Relaxed crystal structures

KLiDy2Mo4O16 (C2/c), relaxed in r2SCAN+rVV10:
{"group": "C2/c", "cell": {"a": 5.152, "b": 12.477, "c": 19.133, "beta": 92.55}, "sites": [["K", "4e", 0, 0.0327, 0.25], ["Li", "4e", 0, 0.3163, 0.25], ["Dy", "8f", 0.0019, 0.147, 0.4675], ["Mo", "8f", 0.0043, 0.2557, 0.6498], ["Mo", "8f", 0.0121, 0.439, 0.0934], ["O", "8f", 0.1284, 0.4112, 0.3281], ["O", "8f", 0.1478, 0.1376, 0.8259], ["O", "8f", 0.1594, 0.331, 0.0431], ["O", "8f", 0.175, 0.2372, 0.5681], ["O", "8f", 0.2287, 0.2938, 0.7156], ["O", "8f", 0.2252, 0.4514, 0.6036], ["O", "8f", 0.239, 0.0185, 0.5365], ["O", "8f", 0.2507, 0.3502, 0.867]]}

K2LiPtF5 (P4/mmm), relaxed in r2SCAN+rVV10:
{"group": "P4/mmm", "cell": {"a": 5.797, "c": 3.734}, "sites": [["K", "2e", 0, 0.5, 0.5], ["Li", "1c", 0.5, 0.5, 0], ["Pt", "1a", 0, 0, 0], ["F", "4j", 0.2406, 0.2406, 0], ["F", "1d", 0.5, 0.5, 0.5]]}

Rb2LiPtF5 (P4/mmm), relaxed in r2SCAN+rVV10:
{"group": "P4/mmm", "cell": {"a": 5.897, "c": 3.923}, "sites": [["Rb", "2e", 0, 0.5, 0.5], ["Li", "1c", 0.5, 0.5, 0], ["Pt", "1a", 0, 0, 0], ["F", "4j", 0.2374, 0.2374, 0], ["F", "1d", 0.5, 0.5, 0.5]]}

KTh2ONF4 (I-4m2), relaxed in r2SCAN+rVV10:
{"group": "I-4m2", "cell": {"a": 3.99, "c": 17.986}, "sites": [["K", "2a", 0, 0, 0], ["Th", "4e", 0, 0, 0.3219], ["N", "2c", 0, 0.5, 0.25], ["O", "2d", 0, 0.5, 0.75], ["F", "4f", 0, 0.5, 0.0946], ["F", "4f", 0, 0.5, 0.9005]]}

LiBa2Th2ONF8 (I-4m2), relaxed in r2SCAN+rVV10:
{"group": "I-4m2", "cell": {"a": 3.977, "c": 26.857}, "sites": [["Li", "2a", 0, 0, 0], ["Ba", "4e", 0, 0, 0.4268], ["Th", "4e", 0, 0, 0.2017], ["N", "2c", 0, 0.5, 0.25], ["O", "2d", 0, 0.5, 0.75], ["F", "4f", 0, 0.5, -0.0002], ["F", "4e", 0, 0, 0.0733], ["F", "4f", 0, 0.5, 0.1467], ["F", "4f", 0, 0.5, 0.8506]]}

KLiBa2Th4N3F13 (Cmmm), relaxed in r2SCAN+rVV10:
{"group": "Cmmm", "cell": {"a": 7.991, "b": 8.029, "c": 22.382}, "sites": [["Li", "4g", 0.251, 0, 0], ["K", "4h", 0.24, 0, 0.5], ["Ba", "8n", 0, 0.2474, 0.0874], ["Th", "8o", 0.2627, 0, 0.2402], ["Th", "8n", 0, 0.2639, 0.3578], ["F", "4k", 0, 0, 0.2991], ["N", "4l", 0, 0.5, 0.299], ["N", "8m", 0.25, 0.25, 0.2989], ["F", "2a", 0, 0, 0], ["F", "2b", 0.5, 0, 0], ["F", "4e", 0.25, 0.25, 0], ["F", "8o", 0.2472, 0, 0.0877], ["F", "4k", 0, 0, 0.1828], ["F", "4l", 0, 0.5, 0.1745], ["F", "8m", 0.25, 0.25, 0.1745], ["F", "4k", 0, 0, 0.4151], ["F", "4l", 0, 0.5, 0.4246], ["F", "8m", 0.25, 0.25, 0.4247]]}

CsLiBa2Th4N3F13 (Cmmm), relaxed in r2SCAN+rVV10:
{"group": "Cmmm", "cell": {"a": 7.998, "b": 8.039, "c": 23.227}, "sites": [["Li", "4g", 0.2511, 0, 0], ["Cs", "4h", 0.2399, 0, 0.5], ["Ba", "8n", 0, 0.2473, 0.0842], ["Th", "8o", 0.2628, 0, 0.2312], ["Th", "8n", 0, 0.2638, 0.3444], ["F", "4k", 0, 0, 0.2877], ["N", "4l", 0, 0.5, 0.2879], ["N", "8m", 0.25, 0.25, 0.2878], ["F", "2a", 0, 0, 0], ["F", "2b", 0.5, 0, 0], ["F", "4e", 0.25, 0.25, 0], ["F", "8o", 0.2473, 0, 0.0845], ["F", "4k", 0, 0, 0.1759], ["F", "4l", 0, 0.5, 0.1679], ["F", "8m", 0.25, 0.25, 0.1679], ["F", "4k", 0, 0, 0.3991], ["F", "4l", 0, 0.5, 0.4088], ["F", "8m", 0.25, 0.25, 0.4091]]}

KLiBa2Th4CO3F12 (Cmmm), relaxed in r2SCAN+rVV10:
{"group": "Cmmm", "cell": {"a": 8.005, "b": 7.985, "c": 22.393}, "sites": [["Li", "4g", 0.2498, 0, 0], ["K", "4h", 0.2543, 0, 0.5], ["Ba", "8n", 0, 0.2512, 0.0875], ["Th", "8o", 0.2433, 0, 0.2404], ["Th", "8n", 0, 0.2427, 0.3576], ["C", "4k", 0, 0, 0.2989], ["O", "4l", 0, 0.5, 0.2989], ["O", "8m", 0.25, 0.25, 0.299], ["F", "2a", 0, 0, 0], ["F", "2b", 0.5, 0, 0], ["F", "4e", 0.25, 0.25, 0], ["F", "8o", 0.2519, 0, 0.0878], ["F", "4k", 0, 0, 0.1729], ["F", "4l", 0, 0.5, 0.1775], ["F", "8m", 0.25, 0.25, 0.1779], ["F", "4k", 0, 0, 0.4261], ["F", "4l", 0, 0.5, 0.4213], ["F", "8m", 0.25, 0.25, 0.4207]]}

RbLiBa2Th4CO3F12 (Cmmm), relaxed in r2SCAN+rVV10:
{"group": "Cmmm", "cell": {"a": 8.01, "b": 7.988, "c": 22.782}, "sites": [["Li", "4g", 0.2496, 0, 0], ["Rb", "4h", 0.2551, 0, 0.5], ["Ba", "8n", 0, 0.2513, 0.086], ["Th", "8o", 0.2433, 0, 0.2362], ["Th", "8n", 0, 0.2428, 0.3513], ["C", "4k", 0, 0, 0.2937], ["O", "4l", 0, 0.5, 0.2937], ["O", "8m", 0.25, 0.25, 0.2938], ["F", "2a", 0, 0, 0], ["F", "2b", 0.5, 0, 0], ["F", "4e", 0.25, 0.25, 0], ["F", "8o", 0.2519, 0, 0.0863], ["F", "4k", 0, 0, 0.17], ["F", "4l", 0, 0.5, 0.1744], ["F", "8m", 0.25, 0.25, 0.1748], ["F", "4k", 0, 0, 0.419], ["F", "4l", 0, 0.5, 0.4139], ["F", "8m", 0.25, 0.25, 0.4133]]}

CsLiBa2La4NF15 (Cmmm), relaxed in r2SCAN+rVV10:
{"group": "Cmmm", "cell": {"a": 8.181, "b": 8.156, "c": 23.042}, "sites": [["Li", "4g", 0.2472, 0, 0], ["Cs", "4h", 0.2643, 0, 0.5], ["Ba", "8n", 0, 0.2557, 0.0837], ["La", "8o", 0.2338, 0, 0.2229], ["La", "8n", 0, 0.232, 0.3503], ["N", "4k", 0, 0, 0.2867], ["F", "4l", 0, 0.5, 0.2864], ["F", "8m", 0.25, 0.25, 0.2866], ["F", "2a", 0, 0, 0], ["F", "2b", 0.5, 0, 0], ["F", "4e", 0.25, 0.25, 0], ["F", "8o", 0.2557, 0, 0.0848], ["F", "4k", 0, 0, 0.1611], ["F", "4l", 0, 0.5, 0.1712], ["F", "8m", 0.25, 0.25, 0.1691], ["F", "4k", 0, 0, 0.415], ["F", "4l", 0, 0.5, 0.4027], ["F", "8m", 0.25, 0.25, 0.405]]}

RbLiBa2Th4CO3F12 (Cmme), relaxed in r2SCAN+rVV10:
{"group": "Cmme", "cell": {"a": 8.011, "b": 7.986, "c": 22.786}, "sites": [["Li", "4e", 0.25, 0.25, 0], ["Rb", "4f", 0.25, 0.25, 0.5], ["Ba", "8m", 0, 0.5014, 0.086], ["Th", "8n", 0.2433, 0.25, 0.2361], ["Th", "8m", 0, 0.493, 0.3512], ["C", "4g", 0, 0.25, 0.2936], ["O", "4g", 0, 0.25, 0.7063], ["O", "8l", 0.25, 0, 0.2937], ["F", "4g", 0, 0.25, 0.0011], ["F", "4a", 0.25, 0, 0], ["F", "8n", 0.2535, 0.25, 0.0863], ["F", "4g", 0, 0.25, 0.1698], ["F", "4g", 0, 0.25, 0.8254], ["F", "8l", 0.25, 0, 0.1748], ["F", "4g", 0, 0.25, 0.4186], ["F", "4g", 0, 0.25, 0.5858], ["F", "8l", 0.25, 0, 0.4132]]}

RbLiBa2Th4CO3F12 (C2/m), relaxed in r2SCAN+rVV10:
{"group": "C2/m", "cell": {"a": 8.2, "b": 8.114, "c": 22.009, "beta": 90.17}, "sites": [["Li", "4g", 0, 0.2549, 0], ["Ba", "4h", 0, 0.2523, 0.5], ["Ba", "4i", 0.2542, 0, 0.0824], ["Rb", "4i", 0.7541, 0, 0.0851], ["Th", "8j", -0.0083, 0.2427, 0.2293], ["Th", "4i", 0.2416, 0, 0.346], ["Th", "4i", 0.7557, 0, 0.3475], ["C", "4i", -0.0049, 0, 0.2936], ["O", "4i", 0.5097, 0, 0.2978], ["O", "8j", 0.2501, 0.2455, 0.2978], ["F", "2a", 0, 0, 0], ["F", "2b", 0, 0.5, 0], ["F", "4e", 0.25, 0.25, 0], ["F", "8j", -0.016, 0.2812, 0.1126], ["F", "4i", 0.0293, 0, 0.169], ["F", "4i", 0.3518, 0, 0.1988], ["F", "8j", 0.2376, 0.3208, 0.1846], ["F", "4i", 0.0108, 0, 0.4275], ["F", "4i", 0.4887, 0, 0.4258], ["F", "8j", 0.2495, 0.2583, 0.4247]]}
